Relaxed structures: Fm-3m Rb2O(111) on R-3m RbHoO2(10-11)

7 cells of Rb2O(111) on 6 of RbHoO2(10-11), with [1-21] along [2-31-1]; the film is strained by +1.8% and −2.4% in the plane and +0.7% along its normal. The learned potential PET-MAD placed the film on the substrate, for up to three pairs of terminations. DFT then relaxed up to 6 Å on each side of the interface, with the rest of the substrate held and the rest of the film rigid, and the same atoms of each slab alone.

The interface (42 Ho, 119 O and 112 Rb atoms), relaxed in r2SCAN+rVV10:
273
Lattice="-5.1683 -6.5507 0 10.3366 -13.1015 0 0 0 56" pbc="T T F"
Rb 5.167 -15.118 7.143
Rb -3.447 -8.567 7.143
Rb 3.444 -8.567 7.143
O 3.506 -13.856 8.808
O 6.834 -13.888 8.835
O -1.78 -7.338 8.835
O 1.784 -7.305 8.808
O 5.111 -7.338 8.835
O 0.061 -0.754 8.808
Ho 1.72 -12.888 9.703
Ho 8.611 -12.888 9.703
Ho -0.003 -6.337 9.703
Ho 5.172 -12.785 9.782
Ho -3.442 -6.234 9.782
Ho 3.45 -6.234 9.782
O 5.143 -18.028 10.486
O 0.026 -11.495 10.499
O 3.42 -11.477 10.486
O 6.918 -11.495 10.499
O -1.696 -4.944 10.499
O 1.698 -4.927 10.486
Rb 3.437 -15.866 10.82
Rb 1.714 -9.315 10.82
Rb -0.009 -2.764 10.82
Rb 6.896 -15.852 10.872
Rb -1.717 -9.301 10.872
Rb 5.174 -9.301 10.872
O 1.727 -13.615 11.775
O 5.167 -13.59 11.808
O 8.618 -13.615 11.775
O 0.004 -7.064 11.775
O -3.447 -7.04 11.808
O 3.444 -7.04 11.808
Ho 5.159 -18.832 12.619
Ho 0.009 -12.283 12.624
Ho 3.437 -12.281 12.619
Ho 6.9 -12.283 12.624
Ho -1.714 -5.732 12.624
Ho 1.714 -5.73 12.619
O 1.723 -11.03 13.444
O 5.168 -11.031 13.436
O 8.614 -11.03 13.444
O -3.446 -4.48 13.436
O 0 -4.479 13.444
O 3.445 -4.48 13.436
Rb 5.168 -15.367 14.102
Rb 0 -8.816 14.102
Rb 3.446 -8.816 14.102
Rb 6.891 -8.816 14.102
Rb -1.723 -2.265 14.102
Rb 1.723 -2.265 14.102
O 3.446 -13.14 14.766
O 6.891 -13.14 14.766
O -1.723 -6.59 14.766
O 1.723 -6.59 14.766
O 5.168 -6.59 14.766
O 0 -0.039 14.766
Ho 1.723 -11.865 15.576
Ho 5.168 -11.865 15.576
Ho 8.614 -11.865 15.576
Ho -3.446 -5.314 15.576
Ho 0 -5.314 15.576
Ho 3.446 -5.314 15.576
O 5.168 -17.14 16.387
O 0 -10.589 16.387
O 3.446 -10.589 16.387
O 6.891 -10.589 16.387
O -1.723 -4.039 16.387
O 1.723 -4.039 16.387
Rb 3.446 -14.914 17.051
Rb 6.891 -14.914 17.051
Rb -1.723 -8.363 17.051
Rb 1.723 -8.363 17.051
Rb 5.168 -8.363 17.051
Rb 0 -1.812 17.051
O 1.723 -12.687 17.715
O 5.168 -12.687 17.715
O 8.614 -12.687 17.715
O -3.446 -6.136 17.715
O 0 -6.136 17.715
O 3.446 -6.136 17.715
Ho 5.168 -17.963 18.526
Ho 0 -11.412 18.526
Ho 3.446 -11.412 18.526
Ho 6.891 -11.412 18.526
Ho -1.723 -4.861 18.526
Ho 1.723 -4.861 18.526
O 3.446 -16.687 19.336
O 6.891 -16.687 19.336
O -1.723 -10.136 19.336
O 1.723 -10.136 19.336
O 5.168 -10.136 19.336
O 0 -3.586 19.336
Rb 1.723 -14.461 20
Rb 5.168 -14.461 20
Rb 8.614 -14.461 20
Rb -3.446 -7.91 20
Rb 0 -7.91 20
Rb 3.446 -7.91 20
O 5.168 -18.785 20.665
O 0 -12.234 20.665
O 3.446 -12.234 20.665
O 6.891 -12.234 20.665
O -1.723 -5.683 20.665
O 1.723 -5.683 20.665
Ho 1.723 -10.959 21.475
Ho 5.168 -10.959 21.475
Ho 8.614 -10.959 21.475
Ho -3.446 -4.408 21.475
Ho 0 -4.408 21.475
Ho 3.446 -4.408 21.475
O 5.168 -16.234 22.285
O 0 -9.683 22.285
O 3.446 -9.683 22.285
O 6.891 -9.683 22.285
O -1.723 -3.133 22.285
O 1.723 -3.133 22.285
Rb 3.446 -14.008 22.95
Rb 6.891 -14.008 22.95
Rb -1.723 -7.457 22.95
Rb 1.723 -7.457 22.95
Rb 5.168 -7.457 22.95
Rb 0 -0.906 22.95
O 1.725 -11.772 23.617
O 5.171 -11.766 23.624
O 8.611 -11.767 23.617
O -3.453 -5.218 23.607
O 0 -5.226 23.605
O 3.449 -5.226 23.612
Ho 5.164 -17.068 24.389
Ho 0 -10.529 24.4
Ho 3.444 -10.521 24.398
Ho 6.894 -10.528 24.405
Ho -1.72 -3.98 24.393
Ho 1.72 -3.979 24.39
O 6.894 -15.761 25.215
O 3.449 -15.742 25.234
O -1.721 -9.214 25.197
O 1.717 -9.208 25.223
O 5.173 -9.209 25.233
O -0.009 -2.674 25.215
Rb -3.486 -6.935 26.019
Rb 1.753 -13.468 26.088
Rb 0 -6.92 26.088
Rb 3.425 -6.913 26.09
Rb 5.181 -13.464 26.202
Rb 8.63 -13.477 26.171
O 5.15 -17.843 26.515
O 3.435 -11.277 26.535
O -1.733 -4.797 26.521
O 1.728 -4.751 26.522
O 0.009 -11.308 26.564
O 6.906 -11.287 26.562
Ho 6.895 -16.537 27.213
Ho 5.155 -9.958 27.244
Ho -1.742 -9.917 27.224
Ho 0.013 -3.399 27.246
Ho 3.468 -16.471 27.255
Ho 1.713 -9.914 27.252
O -0.035 -8.873 28.116
O -1.727 -2.444 28.141
O 1.72 -2.292 28.063
O 5.214 -15.493 28.21
O 3.449 -8.864 28.155
O 6.884 -8.929 28.205
Rb 5.263 -6.921 29.275
Rb -2.25 -6.701 29.415
Rb 7.297 -13.922 29.745
Rb 1.127 -7.301 30.006
Rb 3.51 -14.083 30.3
Rb 6.963 -10.792 30.512
Rb 0.352 -2.024 30.719
Rb -1.045 -10.684 30.887
Rb 6.164 -16.782 30.98
Rb 3.518 -9.371 31.02
O 4.713 -11.641 31.843
O -3.254 -6.148 31.795
O 5.026 -6.894 31.874
O 3.665 -16.214 32.041
O 0.848 -8.982 32.007
O 8.072 -14.768 32.05
O 1.639 -4.066 32.065
Rb -1.175 -4.158 32.728
Rb 9.617 -12.432 32.815
Rb 1.762 -11.564 32.785
Rb -1.969 -8.352 32.931
Rb 5.506 -14.052 32.989
Rb 2.435 -6.564 32.966
Rb 6.231 -9.171 33.08
Rb 4.464 -11.538 34.825
Rb 0.765 -8.829 34.815
Rb -3.055 -5.928 34.845
Rb 3.762 -16.284 34.858
Rb 8.156 -14.519 34.86
Rb 5.108 -6.816 34.938
Rb 1.472 -4.028 34.864
O 4.683 -18.734 35.844
O 5.421 -14.055 35.844
O 1.73 -11.247 35.844
O 6.16 -9.376 35.844
O -1.962 -8.44 35.844
O 2.468 -6.568 35.844
O -1.224 -3.761 35.844
Rb 6.406 -16.55 36.819
Rb 2.714 -13.743 36.819
Rb 7.144 -11.871 36.819
Rb -0.978 -10.935 36.819
Rb 3.452 -9.064 36.819
Rb -0.239 -6.256 36.819
Rb 0.499 -1.577 36.819
Rb 4.683 -18.734 38.767
Rb 5.421 -14.055 38.767
Rb 1.73 -11.247 38.767
Rb 6.16 -9.376 38.767
Rb -1.962 -8.44 38.767
Rb 2.468 -6.568 38.767
Rb -1.224 -3.761 38.767
O 6.406 -16.55 39.742
O 2.714 -13.743 39.742
O 7.144 -11.871 39.742
O -0.978 -10.935 39.742
O 3.452 -9.064 39.742
O -0.239 -6.256 39.742
O 0.499 -1.577 39.742
Rb 3.698 -16.238 40.716
Rb 8.129 -14.367 40.716
Rb 4.437 -11.559 40.716
Rb 0.745 -8.752 40.716
Rb 5.175 -6.88 40.716
Rb -2.946 -5.944 40.716
Rb 1.484 -4.073 40.716
Rb 6.406 -16.55 42.665
Rb 2.714 -13.743 42.665
Rb 7.144 -11.871 42.665
Rb -0.978 -10.935 42.665
Rb 3.452 -9.064 42.665
Rb -0.239 -6.256 42.665
Rb 0.499 -1.577 42.665
O 3.698 -16.238 43.64
O 8.129 -14.367 43.64
O 4.437 -11.559 43.64
O 0.745 -8.752 43.64
O 5.175 -6.88 43.64
O -2.946 -5.944 43.64
O 1.484 -4.073 43.64
Rb 4.693 -18.705 44.629
Rb 5.431 -14.026 44.629
Rb 1.739 -11.219 44.629
Rb 6.169 -9.347 44.629
Rb -1.952 -8.411 44.629
Rb 2.478 -6.54 44.629
Rb -1.214 -3.732 44.629
Rb 3.717 -16.154 46.6
Rb 8.147 -14.282 46.6
Rb 4.455 -11.474 46.6
Rb 0.763 -8.667 46.6
Rb 5.194 -6.795 46.6
Rb -2.928 -5.86 46.6
Rb 1.502 -3.988 46.6
O 4.7 -18.671 47.55
O 5.439 -13.992 47.55
O 1.747 -11.185 47.55
O 6.177 -9.313 47.55
O -1.944 -8.377 47.55
O 2.486 -6.506 47.55
O -1.206 -3.698 47.55
Rb 6.438 -16.417 48.732
Rb 2.746 -13.61 48.732
Rb 7.176 -11.738 48.732
Rb -0.945 -10.802 48.732
Rb 3.485 -8.931 48.732
Rb -0.207 -6.123 48.732
Rb 0.531 -1.444 48.732

The strained slab of Fm-3m Rb2O(111) alone (35 O and 70 Rb atoms), relaxed in r2SCAN+rVV10:
105
Lattice="-5.1683 -6.5507 0 10.3366 -13.1015 0 0 0 32" pbc="T T F"
Rb 6.38 -16.665 7.107
Rb 2.688 -13.857 7.111
Rb 7.11 -11.992 7.108
Rb -1.01 -11.058 7.108
Rb 3.432 -9.175 7.111
Rb -0.267 -6.37 7.106
Rb 0.467 -1.697 7.108
O 3.696 -16.289 8.216
O 8.123 -14.422 8.213
O 4.434 -11.613 8.214
O 0.74 -8.802 8.216
O 5.168 -6.935 8.213
O -2.951 -5.995 8.215
O 1.477 -4.128 8.213
Rb 4.674 -18.793 9.167
Rb 5.412 -14.12 9.175
Rb 1.719 -11.304 9.169
Rb 6.155 -9.438 9.173
Rb -1.971 -8.5 9.167
Rb 2.453 -6.631 9.174
Rb -1.235 -3.824 9.174
Rb 3.7 -16.242 11.127
Rb 8.131 -14.368 11.124
Rb 4.437 -11.562 11.123
Rb 0.744 -8.755 11.127
Rb 5.176 -6.882 11.122
Rb -2.946 -5.948 11.125
Rb 1.486 -4.073 11.124
O 4.692 -18.715 12.102
O 5.43 -14.036 12.102
O 1.738 -11.228 12.102
O 6.168 -9.357 12.102
O -1.953 -8.421 12.102
O 2.477 -6.549 12.102
O -1.215 -3.742 12.102
Rb 6.414 -16.531 13.077
Rb 2.723 -13.724 13.077
Rb 7.153 -11.852 13.077
Rb -0.969 -10.916 13.077
Rb 3.461 -9.045 13.077
Rb -0.23 -6.237 13.077
Rb 0.508 -1.558 13.077
Rb 4.692 -18.715 15.026
Rb 5.43 -14.036 15.026
Rb 1.738 -11.228 15.026
Rb 6.168 -9.357 15.026
Rb -1.953 -8.421 15.026
Rb 2.477 -6.549 15.026
Rb -1.215 -3.742 15.026
O 6.414 -16.531 16
O 2.723 -13.724 16
O 7.153 -11.852 16
O -0.969 -10.916 16
O 3.461 -9.045 16
O -0.23 -6.237 16
O 0.508 -1.558 16
Rb 3.707 -16.219 16.975
Rb 8.137 -14.348 16.975
Rb 4.446 -11.54 16.975
Rb 0.754 -8.733 16.975
Rb 5.184 -6.861 16.975
Rb -2.938 -5.925 16.975
Rb 1.492 -4.054 16.975
Rb 6.414 -16.531 18.923
Rb 2.723 -13.724 18.923
Rb 7.153 -11.852 18.923
Rb -0.969 -10.916 18.923
Rb 3.461 -9.045 18.923
Rb -0.23 -6.237 18.923
Rb 0.508 -1.558 18.923
O 3.707 -16.219 19.898
O 8.137 -14.348 19.898
O 4.446 -11.54 19.898
O 0.754 -8.733 19.898
O 5.184 -6.861 19.898
O -2.938 -5.925 19.898
O 1.492 -4.054 19.898
Rb 4.701 -18.686 20.887
Rb 5.44 -14.007 20.887
Rb 1.748 -11.199 20.887
Rb 6.178 -9.328 20.887
Rb -1.943 -8.392 20.887
Rb 2.486 -6.52 20.887
Rb -1.205 -3.713 20.887
Rb 3.725 -16.134 22.858
Rb 8.155 -14.263 22.858
Rb 4.464 -11.455 22.858
Rb 0.772 -8.648 22.858
Rb 5.202 -6.776 22.858
Rb -2.919 -5.84 22.858
Rb 1.51 -3.969 22.858
O 4.709 -18.652 23.809
O 5.448 -13.973 23.809
O 1.756 -11.165 23.809
O 6.186 -9.294 23.809
O -1.936 -8.358 23.809
O 2.494 -6.486 23.809
O -1.197 -3.679 23.809
Rb 6.447 -16.398 24.991
Rb 2.755 -13.591 24.991
Rb 7.185 -11.719 24.991
Rb -0.936 -10.783 24.991
Rb 3.493 -8.912 24.991
Rb -0.198 -6.104 24.991
Rb 0.54 -1.425 24.991
